Relaxed crystal structures

Be2CON2 (P63mc), relaxed in r2SCAN+rVV10:
{"group": "P6_3mc", "cell": {"a": 2.618, "c": 13.089}, "sites": [["Be", "2a", 0, 0, 0], ["Be", "2b", "1/3", "2/3", 0.1669], ["C", "2b", "1/3", "2/3", 0.8167], ["O", "2b", "1/3", "2/3", 0.0404], ["N", "2a", 0, 0, 0.3654], ["N", "2b", "1/3", "2/3", 0.7152]]}

Be2CON2 (Cmc21), relaxed in r2SCAN+rVV10:
{"group": "Cmc2_1", "cell": {"a": 2.549, "b": 13.979, "c": 4.262}, "sites": [["C", "4a", 0, 0.4514, 0], ["Be", "4a", 0, 0.1099, 0.9959], ["Be", "4a", 0, 0.7794, 0.0158], ["N", "4a", 0, 0.4544, 0.353], ["N", "4a", 0, 0.1029, 0.3956], ["O", "4a", 0, 0.7784, 0.3926]]}

BeCN2 (Pna21), relaxed in r2SCAN+rVV10:
{"group": "Pna2_1", "cell": {"a": 4.386, "b": 5.275, "c": 4.231}, "sites": [["Be", "4a", 0.086, 0.625, 0], ["C", "4a", 0.0681, 0.125, 0.001], ["N", "4a", 0.0588, 0.1033, 0.3559], ["N", "4a", 0.1075, 0.6473, 0.3984]]}

Be2CON2 (Pnma), relaxed in r2SCAN+rVV10:
{"group": "Pnma", "cell": {"a": 4.396, "b": 6.114, "c": 7.925}, "sites": [["C", "4c", 0.8085, 0.25, 0.327], ["N", "4c", 0.134, 0.25, 0.3182], ["N", "4c", 0.6864, 0.25, 0.4769], ["Be", "4c", 0.3262, 0.25, 0.4954], ["Be", "4c", 0.8486, 0.25, 0.6607], ["O", "4c", 0.1886, 0.25, 0.6693]]}

Be2CON2 (P63/mmc), relaxed in r2SCAN+rVV10:
{"group": "P6_3/mmc", "cell": {"a": 7.778, "c": 6.071}, "sites": [["C", "6h", 0.1044, 0.2088, 0.25], ["N", "6h", 0.2037, 0.4074, 0.25], ["N", "6h", 0.8988, 0.7976, 0.25], ["Be", "6h", 0.7788, 0.5576, 0.25], ["Be", "6h", 0.448, 0.896, 0.25], ["O", "6h", 0.5581, 0.1162, 0.25]]}

Be2CON2 (R-3m), relaxed in r2SCAN+rVV10:
{"group": "R-3m", "cell": {"a": 7.738, "c": 16.514}, "sites": [["C", "18h", 0.1032, 0.2064, 0.2404], ["N", "18h", 0.2018, 0.4036, 0.2283], ["N", "18h", 0.8981, 0.7962, 0.2444], ["Be", "18h", 0.7846, 0.5692, 0.2845], ["Be", "18h", 0.4561, 0.9122, 0.2232], ["O", "18h", 0.552, 0.104, 0.2752]]}

Be2CON2 (P63cm), relaxed in r2SCAN+rVV10:
{"group": "P6_3cm", "cell": {"a": 11.945, "c": 4.279}, "sites": [["Be", "6c", 0.132, 0, 0], ["O", "6c", 0.1334, 0, 0.3808], ["Be", "6c", 0.266, 0, 0.5043], ["O", "6c", 0.2616, 0, 0.88], ["Be", "12d", 0.3969, 0.1318, 0.9886], ["N", "12d", 0.4101, 0.1312, 0.374], ["C", "12d", 0.5176, 0.1383, 0.4874], ["N", "12d", 0.5276, 0.1406, 0.8121]]}

Be2CON2 (Pmc21), relaxed in r2SCAN+rVV10:
{"group": "Pmc2_1", "cell": {"a": 2.845, "b": 7.092, "c": 4.276}, "sites": [["C", "2a", 0, 0.0853, 0.487], ["N", "2a", 0, 0.0732, 0.8126], ["N", "2a", 0, 0.261, 0.374], ["Be", "2a", 0, 0.2883, 0.9858], ["Be", "2b", 0.5, 0.3872, 0.5031], ["O", "2b", 0.5, 0.398, 0.8785]]}

Be2CON2 (Fmm2), relaxed in r2SCAN+rVV10:
{"group": "Fmm2", "cell": {"a": 12.404, "b": 7.485, "c": 4.302}, "sites": [["Be", "8d", 0.0875, 0, 0.986], ["N", "8d", 0.1027, 0, 0.369], ["C", "8d", 0.2012, 0, 0.4865], ["N", "8d", 0.2073, 0, 0.8117], ["Be", "8c", 0, 0.1472, 0.5066], ["O", "8c", 0, 0.1571, 0.8757]]}

Be2CON2 (P-4m2), relaxed in r2SCAN+rVV10:
{"group": "P-4m2", "cell": {"a": 2.848, "c": 6.139}, "sites": [["O", "1a", 0, 0, 0], ["Be", "2g", 0, 0.5, 0.1472], ["N", "2f", 0.5, 0.5, 0.3018], ["C", "1c", 0.5, 0.5, 0.5]]}

Be2CON2 (Pmn21), relaxed in r2SCAN+rVV10:
{"group": "Pmn2_1", "cell": {"a": 2.845, "b": 42.561, "c": 4.27}, "sites": [["Be", "2a", 0, 0.0081, 0.9885], ["N", "2a", 0, 0.0134, 0.3714], ["C", "2a", 0, 0.0423, 0.4884], ["N", "2a", 0, 0.0438, 0.8145], ["N", "2a", 0, 0.0689, 0.3145], ["C", "2a", 0, 0.0703, 0.9884], ["N", "2a", 0, 0.0993, 0.8714], ["Be", "2a", 0, 0.1045, 0.4885], ["Be", "2a", 0, 0.8792, 0.4885], ["N", "2a", 0, 0.874, 0.8714], ["C", "2a", 0, 0.845, 0.9884], ["N", "2a", 0, 0.8435, 0.3144], ["N", "2a", 0, 0.8185, 0.8144], ["C", "2a", 0, 0.817, 0.4884], ["N", "2a", 0, 0.788, 0.3713], ["Be", "2a", 0, 0.7829, 0.9885], ["Be", "2a", 0, 0.2335, 0.9882], ["N", "2a", 0, 0.2386, 0.3715], ["C", "2a", 0, 0.2676, 0.4872], ["N", "2a", 0, 0.2693, 0.8135], ["N", "2a", 0, 0.294, 0.3133], ["C", "2a", 0, 0.2959, 0.9882], ["N", "2a", 0, 0.3252, 0.8744], ["Be", "2a", 0, 0.3296, 0.486], ["Be", "2a", 0, 0.6536, 0.5036], ["O", "2a", 0, 0.6525, 0.8797], ["Be", "2a", 0, 0.6166, -0.0015], ["O", "2a", 0, 0.617, 0.3804], ["Be", "2a", 0, 0.4007, -0.0006], ["O", "2a", 0, 0.4007, 0.3809], ["Be", "2a", 0, 0.4372, 0.4988], ["O", "2a", 0, 0.4374, 0.881], ["Be", "2a", 0, 0.5451, 0.499], ["O", "2a", 0, 0.5455, 0.881], ["Be", "2a", 0, 0.5089, -0.0011], ["O", "2a", 0, 0.5085, 0.381]]}

BeCN2 (P63cm), relaxed in r2SCAN+rVV10:
{"group": "P6_3cm", "cell": {"a": 7.234, "c": 4.263}, "sites": [["Be", "6c", 0.223, 0, 0.987], ["N", "6c", 0.2417, 0, 0.3707], ["C", "6c", 0.4137, 0, 0.4851], ["N", "6c", 0.4301, 0, 0.8096]]}

Be2CON2 (Pmn21), relaxed in r2SCAN+rVV10:
{"group": "Pmn2_1", "cell": {"a": 2.845, "b": 14.188, "c": 4.272}, "sites": [["Be", "2a", 0, 0.0251, 0], ["Be", "2a", 0, 0.1372, 0.4954], ["Be", "2a", 0, 0.5248, 0.0106], ["Be", "2a", 0, 0.8129, 0.5129], ["C", "2a", 0, 0.6267, 0.5117], ["C", "2a", 0, 0.7116, 0.0108], ["O", "2a", 0, 0.0281, 0.6188], ["O", "2a", 0, 0.133, 0.1195], ["N", "2a", 0, 0.5397, 0.6274], ["N", "2a", 0, 0.632, 0.1855], ["N", "2a", 0, 0.7059, 0.6856], ["N", "2a", 0, 0.7995, 0.1246]]}
